Relaxed structures from a DFT study of an O vacancy near the interface of monoclinic HfO2(001) on amorphous SiO2

They can include metastable forms and reference structures, such as a clean host or a free molecule. Learned potentials proposed many of the starting structures, and made any amorphous part.

A periodic cell (Hf50O177Si39, charge -2), relaxed in r2SCAN:
266
Lattice="11.4649 0 0 0.1224 11.5557 0 0 0 26.6217" pbc="T T T"
O 10.511 1.848 0.092
O 0.528 4.062 0.086
O 1.031 6.67 0.093
O 2.944 8.553 0.15
O 3.448 11.302 0.093
O 7.933 8.858 0.154
O 6.127 4.166 0.256
O 2.774 2.301 0.495
O 9.661 5.29 0.522
O 0.637 9.271 0.495
O 7.457 0.241 0.627
Hf 5.686 11.393 0.693
Hf 9.999 9.001 0.968
Hf 3.968 6.925 1.124
Hf 0.784 2.263 1.246
Hf 7.754 4.495 1.185
Hf 9.13 0.803 1.402
Hf 4.741 3.231 1.41
Hf 2.354 10.095 1.545
Hf 0.137 5.616 1.61
O 1.194 0.337 1.78
O 8.312 2.694 1.788
O 3.723 4.987 1.823
Hf 6.848 7.955 1.797
O 5.816 9.681 1.879
O 10.619 7.362 2.003
O 5.458 1.448 2.357
O 7.779 6.128 2.394
O 10.153 10.739 2.396
O 0.924 3.78 2.561
O 3.165 8.435 2.585
O 10.804 1.777 2.74
O 8.68 8.752 2.662
O 6.313 4.027 2.79
O 3.849 10.955 2.788
O 1.625 6.27 2.881
O 5.302 7.244 2.96
O 3.513 2.849 3.202
O 10.302 5.118 3.246
O 8.122 0.567 3.273
O 1.187 9.766 3.278
Hf 0.189 0.029 3.654
Hf 7.144 2.326 3.68
Hf 2.641 4.651 3.697
Hf 9.349 6.99 3.718
Hf 4.778 9.329 3.707
Hf 3.967 1.064 4.007
Hf 10.852 3.394 4.15
Hf 6.34 5.806 4.144
Hf 1.694 7.941 4.126
Hf 8.671 10.314 4.077
O 1.936 0.793 4.409
O 6.629 9.982 4.42
O 8.861 3.009 4.514
O 4.307 5.333 4.553
O 11.173 7.575 4.572
O 5.851 1.299 5.016
O 10.536 10.579 5.05
O 1.323 3.64 5.114
O 3.635 8.23 5.145
O 8.316 5.808 5.177
O 11.152 1.468 5.345
O 4.352 10.705 5.329
O 6.594 3.75 5.374
O 2.029 6.094 5.445
O 8.965 8.468 5.384
O 3.593 2.049 5.896
O 1.349 8.985 5.925
O 8.255 11.311 5.912
O 10.511 4.328 6.001
O 5.921 6.601 6.024
Hf 1.586 1.741 6.268
Hf 8.461 4.055 6.337
Hf 10.833 8.602 6.336
Hf 6.263 10.955 6.253
Hf 3.91 6.332 6.357
Hf 9.892 0.414 6.691
Hf 5.317 2.747 6.693
Hf 7.689 7.35 6.667
Hf 3.099 9.642 6.72
Hf 0.768 5.048 6.78
O 2.138 11.446 7.045
O 8.97 2.217 7.15
O 6.695 9.123 7.073
O 4.372 4.524 7.175
O 11.311 6.838 7.247
O 6.202 1.042 7.646
O 10.871 10.283 7.647
O 1.65 3.343 7.728
O 8.567 5.652 7.79
O 3.984 7.957 7.761
O 4.77 10.518 7.917
O 0.091 1.287 7.954
O 7.003 3.62 7.996
O 9.342 8.189 8.024
O 2.44 5.905 8.057
O 8.802 0.062 8.516
O 4.265 2.41 8.544
O 1.99 9.29 8.503
O 11.146 4.697 8.649
O 6.625 7.011 8.65
Hf 7.905 1.861 8.883
Hf 5.665 8.786 8.899
Hf 1.077 11.103 8.857
Hf 3.316 4.192 8.969
Hf 10.211 6.506 9.042
Hf 4.699 0.581 9.262
Hf 9.372 9.818 9.327
Hf 0.153 2.882 9.364
Hf 7.096 5.209 9.4
Hf 2.48 7.546 9.428
O 2.702 0.225 9.678
O 7.386 9.507 9.721
O 9.629 2.42 9.886
O 5.089 4.875 9.87
O 0.514 7.107 9.917
O 6.579 0.818 10.245
O 11.246 10.106 10.203
O 2.011 3.15 10.318
O 8.944 5.38 10.424
O 4.409 7.714 10.389
O 0.453 0.972 10.543
O 7.321 3.281 10.529
O 5.129 10.209 10.498
O 2.81 5.58 10.639
O 9.672 7.905 10.733
O 4.312 1.597 11.078
O 2.095 8.847 11.103
O 8.954 10.947 11.129
O 11.242 3.858 11.273
Hf 2.309 1.188 11.516
O 6.701 6.126 11.532
Hf 9.202 3.627 11.578
Hf 4.7 5.916 11.607
Hf 7.05 10.439 11.579
Hf 0.105 8.252 11.689
Hf 6.126 2.183 11.771
Hf 10.735 11.523 11.812
Hf 3.838 9.459 11.878
Hf 1.55 4.569 12.019
Hf 8.412 7.02 12.354
O 7.537 8.754 12.383
O 3.026 11.137 12.381
O 4.999 3.829 12.489
O 1.45 6.884 12.564
O 10.994 9.834 12.718
O 9.63 1.632 12.806
O 7.191 0.655 12.875
O 2.526 2.869 12.854
O 7.596 3.062 13.045
O 3.991 7.734 13.017
O 0.677 0.648 13.143
O 9.355 4.915 13.112
O 5.458 10.479 13.079
O 10.479 7.063 13.171
O 3.285 5.396 13.262
Si 3.99 3.071 13.533
O 4.755 1.564 13.628
Si 8.234 1.691 13.633
Si 2.705 6.883 13.575
O 0.49 4.781 13.667
Si 10.595 5.578 13.932
Si 5.018 0.01 14.23
O 1.583 9.801 14.262
O 8.073 6.925 14.363
Si 0.817 11.27 14.447
O 3.884 3.524 15.04
O 2.279 7.377 15.07
O 3.934 10.961 15.09
O 10.784 11.02 15.076
O 8.181 1.664 15.264
O 6.121 0.215 15.391
O 10.425 5.401 15.546
Si 1.577 8.766 15.522
O 8.921 9.132 15.577
O 1.529 0.395 15.69
Si 8.21 7.663 15.764
O 11.485 8.605 15.916
Si 10.335 9.762 16.004
Si 6.873 1.362 16.221
Si 2.887 11.082 16.293
O 5.972 2.711 16.438
O 6.75 7.837 16.425
Si 4.582 3.564 16.476
O 2.392 9.571 16.689
O 4.764 5.135 16.8
O 9.021 6.907 16.986
Si 10.253 5.869 17.075
O 3.488 2.943 17.482
O 10.265 10.29 17.518
O 3.402 0.284 17.562
O 0.135 6.601 17.604
O 4.548 7.701 17.649
O 7.21 0.765 17.689
Si 6.059 8.311 17.786
Si 4.182 6.14 17.934
O 6.293 9.9 17.866
O 2.6 5.981 18.119
O 10.017 4.689 18.212
Si 3.059 1.662 18.351
O 1.485 1.673 18.685
Si 7.028 11.073 18.707
Si 1.196 6.38 18.793
Si 10.069 10.56 19.082
O 6.61 7.711 19.203
O 4.942 5.674 19.28
O 8.464 10.657 19.358
O 10.723 0.365 19.466
O 3.972 1.729 19.663
Si 10.7 4.382 19.684
O 0.643 5.188 19.736
O 1.359 7.722 19.657
Si 0.377 1.459 19.853
O 10.76 9.372 19.947
O 5.959 11.398 19.872
O 11.018 2.833 19.975
Si 6.106 6.449 20.085
O 7.359 5.48 20.329
Si 0.749 8.924 20.529
O 1.826 10.147 20.458
Si 4.826 0.811 20.675
O 9.769 4.855 20.919
O 1.186 1.014 21.206
O 3.691 0.016 21.549
O 5.832 1.77 21.477
O 5.432 6.84 21.513
Si 8.311 5.044 21.566
Si 2.209 11.255 21.599
O 5.158 4.221 22.011
O 0.596 8.489 22.081
O 7.709 3.636 22.157
Si 6.208 3.038 22.388
Si 5.022 5.726 22.625
O 8.316 6.234 22.679
O 1.757 10.619 23.032
O 3.581 5.933 23.259
Si 0.802 9.334 23.457
O 6.044 2.464 23.895
O 6.062 5.791 23.853
Si 7.428 6.604 24.017
O 10.832 9.828 23.975
O 10.14 0.713 24.328
O 7.127 8.157 24.282
O 11.359 2.982 24.417
O 1.77 4.795 24.496
O 8.316 10.376 24.519
O 3.535 1.425 24.596
O 1.431 8.415 24.616
Si 3.294 5.242 24.724
O 10.712 5.466 24.744
Si 9.835 10.769 24.823
Si 4.809 2.422 24.929
O 4.159 3.886 24.94
Si 0.375 4.378 25.111
Si 11.128 1.61 25.206
O 8.177 5.963 25.294
Si 7.287 9.4 25.345
O 1.137 1 25.646
O 5.955 10.226 25.696
Si 9.713 6.204 25.781
O 3.648 6.208 25.915
Si 2.757 1.076 25.987
O 10.082 7.74 25.959
Si 1.454 8.136 26.223
O 5.227 1.814 26.382
O 10.015 10.782 26.432

A periodic cell (Hf50O177Si39, charge +2), relaxed in HSE06:
266
Lattice="11.4649 0 0 0.1224 11.5557 0 0 0 26.6217" pbc="T T T"
O 7.925 8.767 0.025
O 10.546 1.847 0.089
O 0.521 4.109 0.117
O 2.883 8.652 0.099
O 3.497 11.353 0.101
O 1.232 6.769 0.223
O 6.176 4.304 0.353
O 2.806 2.321 0.524
O 9.629 5.318 0.476
O 0.603 9.337 0.476
O 7.482 0.19 0.644
Hf 5.709 11.411 0.648
Hf 10.063 9.037 0.921
Hf 0.805 2.226 1.239
Hf 3.095 6.754 1.161
Hf 7.813 4.456 1.257
Hf 9.159 0.767 1.39
Hf 4.756 3.208 1.399
Hf 2.42 10.133 1.544
Hf 11.477 5.538 1.61
Hf 6.995 8.045 1.707
O 1.215 0.311 1.781
O 8.316 2.636 1.784
O 3.673 4.939 1.828
O 5.827 9.629 1.79
O 10.595 7.36 2.008
O 5.467 1.434 2.351
O 7.739 6.179 2.394
O 10.136 10.642 2.386
O 3.234 8.329 2.55
O 0.874 3.776 2.572
O 10.826 1.711 2.728
O 1.672 6.253 2.746
O 8.553 8.67 2.701
O 6.331 3.978 2.823
O 3.892 10.909 2.777
O 3.533 2.832 3.201
O 10.261 5.08 3.198
O 5.7 7.422 3.169
O 8.16 0.532 3.267
O 1.251 9.727 3.251
Hf 7.15 2.251 3.692
Hf 2.611 4.567 3.729
Hf 9.493 6.943 3.744
Hf 4.83 9.299 3.718
Hf 0.344 11.54 3.669
Hf 3.976 1.032 4.033
Hf 8.667 10.314 4.128
Hf 10.853 3.302 4.188
Hf 6.278 5.642 4.155
Hf 1.741 7.936 4.167
O 1.944 0.762 4.402
O 6.651 9.914 4.419
O 8.852 3.005 4.498
O 4.311 5.307 4.508
O 11.223 7.504 4.566
O 5.866 1.283 5.015
O 10.544 10.546 5.043
O 1.305 3.611 5.109
O 8.184 5.917 5.064
O 3.634 8.238 5.12
O 11.16 1.455 5.327
O 8.961 8.363 5.341
O 4.39 10.692 5.32
O 6.601 3.767 5.374
O 2.06 6.062 5.375
O 3.601 2.038 5.875
O 10.486 4.387 5.924
O 5.93 6.665 5.935
O 1.349 8.96 5.903
O 8.261 11.288 5.896
Hf 1.602 1.716 6.301
Hf 6.261 10.935 6.297
Hf 8.471 4.031 6.351
Hf 3.916 6.335 6.377
Hf 10.837 8.601 6.366
Hf 9.899 0.404 6.732
Hf 5.317 2.739 6.728
Hf 0.764 5.046 6.805
Hf 7.678 7.336 6.787
Hf 3.108 9.641 6.75
O 2.145 11.427 7.03
O 8.97 2.22 7.121
O 4.398 4.539 7.148
O 6.724 9.119 7.094
O 11.32 6.845 7.229
O 6.192 1.018 7.637
O 10.871 10.252 7.634
O 1.646 3.329 7.702
O 8.552 5.64 7.727
O 3.993 7.938 7.738
O 0.098 1.259 7.932
O 4.776 10.493 7.912
O 7.018 3.594 7.98
O 2.441 5.89 8.013
O 9.342 8.171 8.005
O 8.81 0.055 8.494
O 4.268 2.416 8.516
O 2.001 9.28 8.485
O 11.142 4.684 8.589
O 6.634 7.003 8.623
Hf 7.904 1.85 8.91
Hf 5.657 8.789 8.943
Hf 1.085 11.092 8.883
Hf 3.321 4.194 8.982
Hf 10.22 6.494 9.07
Hf 4.686 0.582 9.29
Hf 0.15 2.874 9.381
Hf 7.085 5.188 9.439
Hf 9.364 9.803 9.371
Hf 2.479 7.536 9.462
O 2.695 0.246 9.652
O 7.378 9.506 9.722
O 9.629 2.412 9.854
O 5.087 4.867 9.859
O 0.518 7.072 9.914
O 6.575 0.835 10.24
O 11.249 10.124 10.188
O 2.015 3.173 10.294
O 8.96 5.348 10.351
O 4.423 7.726 10.366
O 0.458 0.981 10.535
O 7.331 3.276 10.518
O 5.127 10.221 10.498
O 2.831 5.597 10.62
O 9.685 7.907 10.696
O 4.305 1.614 11.049
O 2.105 8.814 11.087
O 8.958 10.941 11.115
O 11.242 3.853 11.232
Hf 2.306 1.205 11.533
O 6.712 6.109 11.481
Hf 9.207 3.606 11.584
Hf 4.702 5.906 11.631
Hf 7.049 10.455 11.603
Hf 0.102 8.233 11.708
Hf 6.115 2.191 11.795
Hf 10.745 11.524 11.83
Hf 3.849 9.456 11.896
Hf 1.542 4.586 12.033
O 3.006 11.124 12.316
Hf 8.385 7.027 12.406
O 7.507 8.757 12.366
O 5 3.856 12.475
O 1.451 6.856 12.564
O 10.994 9.819 12.686
O 9.623 1.647 12.776
O 2.535 2.887 12.839
O 7.199 0.666 12.862
O 7.605 3.062 13.026
O 4.001 7.68 12.969
O 0.686 0.642 13.133
O 9.325 4.947 13.055
O 5.441 10.515 13.071
O 10.461 7.064 13.155
O 3.27 5.374 13.258
Si 3.99 3.114 13.543
O 4.771 1.604 13.581
Si 8.24 1.698 13.639
O 0.44 4.763 13.628
Si 2.707 6.87 13.582
Si 10.561 5.574 13.921
Si 5.025 0.057 14.232
O 1.595 9.82 14.247
O 8.029 6.919 14.359
Si 0.818 11.278 14.46
O 3.904 3.536 15.049
O 2.303 7.408 15.048
O 10.772 11.008 15.028
O 3.906 11.065 15.058
O 8.195 1.679 15.256
O 6.131 0.261 15.371
O 10.381 5.381 15.511
Si 1.61 8.8 15.522
O 8.963 9.081 15.525
O 1.498 0.405 15.706
Si 8.196 7.657 15.771
O 11.53 8.641 15.933
Si 10.342 9.758 15.984
Si 6.886 1.394 16.228
Si 2.889 11.13 16.295
O 6 2.748 16.424
O 6.747 7.893 16.412
Si 4.611 3.595 16.49
O 2.447 9.601 16.662
O 4.784 5.166 16.796
O 8.982 6.859 16.967
Si 10.22 5.831 17.053
O 3.526 2.974 17.496
O 10.213 10.309 17.477
O 3.401 0.329 17.555
O 0.101 6.569 17.558
O 4.541 7.726 17.624
O 7.205 0.785 17.685
Si 6.042 8.347 17.774
Si 4.163 6.171 17.91
O 6.274 9.932 17.874
O 2.58 6.005 18.051
O 10.003 4.64 18.167
Si 3.064 1.702 18.354
O 1.489 1.718 18.672
Si 1.173 6.359 18.737
Si 7.024 11.097 18.707
Si 10.051 10.579 19.044
O 6.595 7.73 19.183
O 4.882 5.72 19.284
O 10.736 0.365 19.412
O 8.458 10.684 19.353
Si 10.699 4.355 19.633
O 1.317 7.694 19.617
O 3.958 1.742 19.68
O 0.641 5.157 19.676
Si 0.372 1.461 19.817
O 10.743 9.381 19.895
O 5.97 11.433 19.88
O 11 2.819 19.979
Si 6.078 6.473 20.047
O 7.314 5.476 20.282
O 1.821 10.108 20.433
Si 0.719 8.91 20.46
Si 4.809 0.812 20.672
O 9.76 4.86 20.852
O 1.174 0.99 21.17
O 5.783 1.764 21.529
Si 8.304 5.042 21.472
O 5.445 6.857 21.505
Si 2.199 11.237 21.542
O 3.799 11.55 21.535
O 0.534 8.484 22.026
O 7.701 3.656 22.115
O 5.141 4.234 22.05
Si 6.212 3.053 22.362
Si 5.046 5.752 22.608
O 8.341 6.248 22.59
O 1.727 10.616 22.994
O 3.638 5.974 23.328
Si 0.761 9.347 23.36
O 6.097 5.839 23.839
O 6.094 2.526 23.907
Si 7.462 6.66 23.884
O 10.809 9.829 23.962
O 7.137 8.219 24.156
O 10.192 0.745 24.324
O 11.457 3.003 24.431
O 8.311 10.461 24.476
O 3.587 1.488 24.619
O 1.862 4.875 24.649
O 1.363 8.413 24.555
Si 3.406 5.295 24.782
O 10.78 5.482 24.754
Si 9.842 10.81 24.768
Si 4.873 2.471 24.926
O 4.231 3.933 25.074
Si 0.441 4.396 25.116
Si 11.179 1.632 25.197
O 8.218 6.12 25.216
Si 7.29 9.441 25.211
O 1.179 1.042 25.698
Si 9.735 6.229 25.716
O 5.968 10.212 25.676
Si 2.806 1.123 25.986
O 3.772 6.265 26.001
O 10.247 7.714 25.998
Si 1.396 8.269 26.138
O 5.299 1.865 26.396
O 9.98 10.777 26.397

A periodic cell (Hf50O177Si39, charge +1, net moment 1 μB), relaxed in HSE06:
266
Lattice="11.4649 0 0 0.1224 11.5557 0 0 0 26.6217" pbc="T T T"
O 10.5 1.836 0.097
O 0.486 4.09 0.081
O 2.871 8.635 0.122
O 7.914 8.84 0.081
O 3.453 11.325 0.097
O 1.169 6.735 0.205
O 6.159 4.16 0.331
O 2.773 2.289 0.525
O 0.587 9.311 0.502
O 7.457 0.265 0.597
O 9.58 5.338 0.56
Hf 5.692 11.427 0.647
Hf 3.446 6.755 1.043
Hf 10.017 9.022 0.966
O 5.384 6.953 1.099
Hf 0.775 2.24 1.225
Hf 7.729 4.497 1.297
Hf 9.132 0.782 1.38
Hf 4.71 3.181 1.385
Hf 2.394 10.109 1.546
Hf 0.104 5.591 1.59
Hf 6.841 8.043 1.642
O 3.544 4.835 1.736
O 1.184 0.317 1.778
O 8.308 2.683 1.804
O 5.837 9.739 1.886
O 10.627 7.364 2.022
O 5.457 1.427 2.356
O 10.128 10.684 2.395
O 0.895 3.789 2.558
O 7.616 6.216 2.575
O 3.297 8.379 2.595
O 10.813 1.746 2.735
O 8.602 8.658 2.711
O 6.296 3.969 2.838
O 1.714 6.294 2.776
O 3.838 10.974 2.799
O 10.295 5.116 3.226
O 8.128 0.523 3.251
O 3.567 2.868 3.253
O 1.243 9.739 3.267
Hf 0.215 0.006 3.655
Hf 7.163 2.24 3.67
Hf 2.618 4.617 3.69
Hf 9.496 6.974 3.732
Hf 4.806 9.418 3.731
Hf 3.97 1.072 4.048
Hf 1.776 7.944 4.135
Hf 8.675 10.285 4.099
Hf 10.855 3.347 4.164
Hf 6.358 5.551 4.238
O 1.937 0.802 4.407
O 4.343 5.468 4.399
O 8.842 3.032 4.512
O 6.654 9.942 4.464
O 11.238 7.544 4.569
O 5.876 1.333 5.037
O 10.547 10.55 5.039
O 1.31 3.643 5.099
O 3.675 8.274 5.137
O 8.248 5.916 5.153
O 11.152 1.468 5.33
O 4.395 10.751 5.345
O 6.606 3.82 5.397
O 2.092 6.079 5.393
O 8.97 8.383 5.366
O 3.601 2.05 5.91
O 5.963 6.696 5.932
O 1.381 8.961 5.916
O 8.277 11.308 5.892
O 10.51 4.37 5.961
Hf 1.593 1.739 6.29
Hf 6.294 10.947 6.303
Hf 8.514 4.046 6.376
Hf 3.943 6.382 6.355
Hf 10.868 8.613 6.351
Hf 9.908 0.408 6.714
Hf 5.321 2.746 6.737
Hf 0.791 5.064 6.794
Hf 7.715 7.35 6.799
Hf 3.118 9.664 6.753
O 2.144 11.445 7.032
O 8.983 2.222 7.136
O 4.399 4.559 7.11
O 6.752 9.136 7.12
O 11.33 6.852 7.234
O 10.889 10.271 7.636
O 6.208 1.036 7.656
O 1.664 3.352 7.705
O 4.01 7.956 7.748
O 8.578 5.649 7.777
O 0.109 1.284 7.94
O 4.795 10.507 7.926
O 7.035 3.608 7.991
O 2.46 5.914 8.023
O 9.365 8.182 8.026
O 8.819 0.06 8.501
O 4.293 2.441 8.53
O 2.022 9.302 8.501
O 11.167 4.701 8.609
O 6.646 7.011 8.635
Hf 7.921 1.858 8.913
Hf 5.677 8.801 8.945
Hf 1.095 11.112 8.877
Hf 3.332 4.217 8.971
Hf 10.242 6.503 9.077
Hf 4.707 0.594 9.291
Hf 0.167 2.889 9.378
Hf 7.108 5.199 9.446
Hf 9.382 9.818 9.369
Hf 2.497 7.552 9.458
O 2.712 0.263 9.652
O 7.399 9.505 9.744
O 9.646 2.425 9.866
O 5.102 4.885 9.857
O 0.539 7.091 9.922
O 11.263 10.136 10.193
O 6.593 0.839 10.252
O 2.033 3.188 10.293
O 8.976 5.365 10.388
O 4.436 7.738 10.378
O 0.475 0.991 10.542
O 7.346 3.286 10.53
O 5.146 10.23 10.508
O 2.845 5.605 10.627
O 9.706 7.909 10.721
O 4.323 1.622 11.056
O 2.119 8.824 11.101
O 8.975 10.951 11.127
O 11.261 3.86 11.247
Hf 2.326 1.212 11.527
O 6.725 6.12 11.497
Hf 9.225 3.615 11.592
Hf 4.717 5.916 11.629
Hf 7.069 10.453 11.612
Hf 0.122 8.239 11.716
Hf 6.134 2.195 11.799
Hf 10.762 11.531 11.832
Hf 3.863 9.462 11.898
Hf 1.559 4.593 12.034
O 3.023 11.134 12.323
Hf 8.414 7.027 12.405
O 7.537 8.76 12.387
O 5.017 3.858 12.485
O 1.471 6.86 12.571
O 11.014 9.828 12.696
O 9.639 1.647 12.792
O 2.549 2.891 12.838
O 7.213 0.667 12.875
O 7.62 3.065 13.038
O 4.015 7.691 12.982
O 0.697 0.644 13.146
O 9.351 4.941 13.08
O 5.456 10.511 13.082
O 10.487 7.062 13.175
O 3.292 5.38 13.267
Si 4.002 3.112 13.542
O 4.786 1.603 13.586
Si 8.254 1.7 13.648
O 0.47 4.769 13.645
Si 2.725 6.874 13.588
Si 10.586 5.572 13.94
Si 5.035 0.057 14.234
O 1.605 9.817 14.259
O 8.066 6.916 14.369
Si 0.826 11.275 14.466
O 10.784 11.005 15.047
O 3.896 3.512 15.055
O 2.316 7.405 15.058
O 3.917 11.069 15.064
O 8.201 1.679 15.268
O 6.139 0.257 15.379
O 10.407 5.369 15.534
Si 1.623 8.797 15.533
O 8.975 9.085 15.554
O 1.506 0.4 15.716
Si 8.225 7.649 15.782
O 11.545 8.64 15.955
Si 10.358 9.759 16.008
Si 6.891 1.391 16.235
Si 2.9 11.129 16.301
O 6.003 2.745 16.43
O 6.77 7.861 16.423
Si 4.608 3.586 16.491
O 2.467 9.598 16.67
O 4.771 5.162 16.775
O 9.021 6.864 16.982
Si 10.251 5.827 17.076
O 3.535 2.97 17.515
O 10.236 10.311 17.501
O 3.409 0.328 17.564
O 0.144 6.551 17.569
O 4.568 7.712 17.648
O 7.204 0.78 17.694
Si 6.074 8.323 17.787
Si 4.192 6.154 17.924
O 6.311 9.909 17.873
O 2.613 5.996 18.114
O 10.017 4.658 18.213
Si 3.075 1.696 18.373
O 1.502 1.716 18.697
Si 7.033 11.086 18.713
Si 1.195 6.359 18.771
Si 10.065 10.584 19.068
O 6.637 7.706 19.191
O 4.96 5.671 19.258
O 10.746 0.373 19.436
O 8.47 10.692 19.366
O 1.322 7.708 19.632
O 3.973 1.729 19.695
Si 10.709 4.368 19.683
O 0.65 5.171 19.72
Si 0.386 1.465 19.846
O 10.749 9.387 19.924
O 5.959 11.398 19.875
O 11.018 2.827 20.003
Si 6.122 6.444 20.055
O 7.361 5.465 20.324
Si 0.726 8.913 20.494
O 1.824 10.113 20.457
Si 4.819 0.788 20.685
O 9.78 4.857 20.918
O 1.186 0.991 21.197
O 5.821 1.724 21.524
Si 8.317 5.018 21.541
O 5.442 6.833 21.485
Si 2.202 11.232 21.578
O 3.805 11.541 21.553
O 5.191 4.205 21.997
O 7.727 3.61 22.147
O 0.547 8.477 22.051
Si 6.228 3.017 22.369
Si 5.016 5.712 22.569
O 8.301 6.197 22.682
O 1.721 10.606 23.021
O 3.543 5.854 23.157
Si 0.757 9.331 23.402
O 6.002 5.841 23.846
O 6.043 2.499 23.905
Si 7.389 6.618 23.962
O 10.791 9.809 23.967
O 7.106 8.184 24.22
O 10.143 0.705 24.328
O 11.29 2.986 24.42
O 1.711 4.76 24.449
O 8.287 10.423 24.481
O 3.522 1.441 24.595
Si 3.239 5.216 24.62
O 1.35 8.407 24.594
O 10.668 5.477 24.787
Si 9.815 10.771 24.791
Si 4.794 2.446 24.898
O 4.124 3.899 24.979
Si 0.326 4.372 25.087
Si 11.108 1.614 25.2
O 8.118 6.064 25.305
Si 7.267 9.427 25.252
O 1.13 1.062 25.687
O 5.94 10.203 25.696
O 3.522 6.243 25.781
Si 9.65 6.218 25.786
Si 2.761 1.093 25.983
O 10.132 7.717 26.021
Si 1.387 8.215 26.185
O 5.207 1.832 26.368
O 9.962 10.765 26.415
